Relaxed point defects in Bi2TeO6 (Cmce)

Each is one defect in a periodic cell, named by the atoms that it adds and removes. Nearby atoms may have rearranged, and its site needn't be the most stable one. Unless it was free, the lattice is the bulk crystal's, which may come from another functional.

Nb in place of one Te atom (Bi16NbO48Te7, charge -1), loosely relaxed in r2SCAN:
72
Lattice="2.6933 -8.3323 5.3858 2.6933 -8.3323 -5.3858 8.0799 8.3323 0" pbc="T T T"
Bi 5.458 -5.434 -5.301
O 9.152 -0.406 -4.2
O 4.087 -4.174 -4.042
O 6.776 -4.179 -4.034
O 3.868 -8.69 -3.764
O 5.348 -6.496 -3.044
O 8.004 1.833 -3.047
Bi 2.721 -5.482 -2.849
Bi 8.133 -5.464 -2.769
Te 5.405 -8.339 -2.679
Te 8.071 -0.013 -2.682
Bi 5.419 -2.879 -2.605
Bi 10.782 -2.897 -2.618
O 5.506 -10.172 -2.294
O 8.099 -1.844 -2.27
O 6.997 -7.936 -1.598
O 4.305 0.388 -1.61
O 9.671 0.384 -1.586
O 4.065 -12.481 -1.352
O 9.453 -4.153 -1.358
O 1.363 -4.165 -1.348
O 6.76 -4.166 -1.34
O 4.071 -4.148 -1.338
O 4.3 -7.95 -1.075
O 9.668 -7.942 -1.09
O 6.978 0.404 -1.074
O 8.162 -10.169 -0.373
O 5.447 -1.837 -0.373
O 10.848 -1.839 -0.383
O 7.991 6.413 -0.421
Bi 5.404 -11.207 -0.072
Bi 2.714 -2.903 -0.097
Bi 8.108 -2.904 -0.061
Te 2.699 -8.339 0.001
Te 8.088 -8.336 0.001
Nb 0.011 -0.012 0.003
Te 5.386 -0.005 0.001
Bi 5.42 -5.457 0.065
Bi 10.871 -5.483 0.111
Bi 8.118 2.864 0.067
O 5.201 -14.754 0.425
O 2.635 -6.507 0.387
O 8.001 -6.505 0.373
O 5.315 1.832 0.374
O 6.492 -8.741 1.075
O 3.803 -0.387 1.091
O 9.175 -0.395 1.072
O 4.057 -4.188 1.345
O 9.445 -4.203 1.342
O 6.764 4.153 1.333
O 4.058 -12.476 1.359
O 1.372 -4.197 1.354
O 6.745 -4.188 1.352
O 3.807 -8.735 1.588
O 9.15 -8.711 1.628
O 6.478 -0.411 1.597
O 5.346 -6.508 2.295
O 7.94 1.835 2.269
Bi 2.731 -5.458 2.622
Bi 8.109 -5.472 2.598
Te 5.404 -8.341 2.685
Te 8.077 0.008 2.679
Bi 5.406 -2.879 2.775
Bi 10.769 -2.863 2.821
O 5.481 -10.179 3.054
O 8.127 -1.838 3.052
O 9.599 0.41 3.742
O 4.063 -4.161 4.043
O 6.749 -4.154 4.043
O 9.42 -4.19 4.027
O 4.295 -7.996 4.217
Bi 8.134 -2.861 5.293

Nb in place of one Te atom (Bi16NbO48Te7, charge +1), loosely relaxed in r2SCAN:
72
Lattice="2.6933 -8.3323 5.3858 2.6933 -8.3323 -5.3858 8.0799 8.3323 0" pbc="T T T"
Bi 5.498 -5.439 -5.305
O 9.175 0.085 -4.283
O 4.027 -4.253 -4.057
O 6.755 -4.161 -4.061
O 3.883 -8.604 -3.83
O 5.447 -6.484 -3.053
O 7.798 1.919 -2.914
Bi 8.084 -5.442 -2.769
Te 5.413 -8.318 -2.673
Bi 2.686 -5.437 -2.652
Bi 5.342 -2.877 -2.654
Bi 10.766 -2.873 -2.61
Te 8.009 0.095 -2.58
O 8.293 -1.741 -2.444
O 5.458 -10.154 -2.292
O 7.043 -7.97 -1.614
O 4.367 0.377 -1.642
O 9.647 0.511 -1.574
O 6.73 -4.116 -1.387
O 9.399 -4.101 -1.359
O 1.369 -4.158 -1.345
O 4.046 -4.15 -1.346
O 12.095 -4.201 -1.334
O 4.289 -7.875 -1.119
O 9.741 -7.935 -1.097
O 7.024 0.276 -0.948
O 8.248 -10.168 -0.38
O 5.414 -1.862 -0.377
O 10.867 -1.799 -0.416
O 8.001 6.344 -0.285
Nb 0.171 -0.178 -0.156
Bi 5.357 -11.259 -0.079
Bi 8.028 -2.837 -0.083
Te 2.723 -8.31 -0.008
Te 8.15 -8.33 -0.03
Bi 2.75 -2.899 -0.048
Te 5.359 -0.029 0.031
Bi 5.443 -5.451 0.061
Bi 10.663 -5.443 0.065
Bi 8.077 2.893 0.083
O 8.067 -6.491 0.345
O 2.664 -6.477 0.38
O 5.289 1.817 0.37
O 12.568 -6.99 0.832
O 6.543 -8.743 1.017
O 3.793 -0.434 1.098
O 9.215 -0.405 1.066
O 1.372 -4.183 1.346
O 4.051 -4.186 1.324
O 6.734 -4.135 1.319
O 9.385 -4.114 1.334
O 6.741 4.156 1.344
O 12.099 -4.238 1.357
O 3.858 -8.71 1.562
O 9.206 -8.714 1.614
O 6.479 -0.409 1.613
O 5.43 -6.499 2.269
O 8.035 1.827 2.291
Te 5.49 -8.338 2.604
Bi 2.698 -5.455 2.57
Bi 8.067 -5.451 2.613
Bi 10.743 -2.935 2.723
Te 8.118 -0.007 2.661
Bi 5.361 -2.858 2.786
O 5.531 -10.163 3.024
O 8.152 -1.847 3.033
O 9.71 0.302 3.718
O 4.035 -4.171 4.036
O 9.406 -4.169 4.02
O 6.733 -4.133 4.044
O 4.372 -7.99 4.182
Bi 8.093 -2.859 5.28
